Hexagonal CaMgCdS3 from first principles

This crystal was derived from CaMgZnS3 (P-6; itself a randomly generated crystal) by replacing Zn by Cu, then rearranging the Mg and Ca atoms into a pattern of space group P-62m, then replacing Cu by Cd.

How was it computed?
Structure relaxed by PBE in the program GPAW. Relaxed separately: the machine-learned potential PET-OMat-S.

Computing times, on virtual CPUs of a shared server
Method | k-points | One run
PBE (GPAW) | 6×6×5 | 3.2 min on 4 CPUs
PET-OMat-S | n/a | under 1 s on 1 CPU
One run is the wall time to compute the 12-atom cell from scratch, at fixed geometry with those k-points, plus any analysis of its bands, orbitals and charges, which differs between methods.

A machine-learned potential finds that this structure, once disturbed, distorts and gains at least 35 meV per atom. The formation energy's elemental references include the S8 molecule.

Where are the atoms?
data_CaMgCdS3
_symmetry_space_group_name_H-M 'P-62m'
_symmetry_Int_Tables_number 189
_cell_length_a 6.651
_cell_length_b 6.651
_cell_length_c 7.23
_cell_angle_alpha 90
_cell_angle_beta 90
_cell_angle_gamma 120
loop_
_atom_site_label
_atom_site_fract_x
_atom_site_fract_y
_atom_site_fract_z
Mg1 0.3333 0.6667 0
Ca1 0.3333 0.6667 0.5
S1 0 0.6261 0.2349
Cd1 0 0 0.238

Ca has 6 S at 2.84 Å; Mg has 6 S at 2.70 Å; Cd has 3 S at 2.49 Å.

What is known of its stability?
At 0 K, PET-OMat-S finds it unstable against strain.

What does the calculation predict?
Property | Method and value
Band gap (eV) | PBE gives 1.60
Formation energy (eV/atom) | PBE gives −1.233, PET-OMat-S gives −1.226
Volume per atom (Å³) | PBE gives 23.08, PET-OMat-S gives 23.12
Harmonic-mean electron mass (m_e) | PBE gives 0.261
Harmonic-mean hole mass (m_e) | PBE gives 0.70

In PBE the gap is direct in this ordered cell; the valence edge is mainly S p.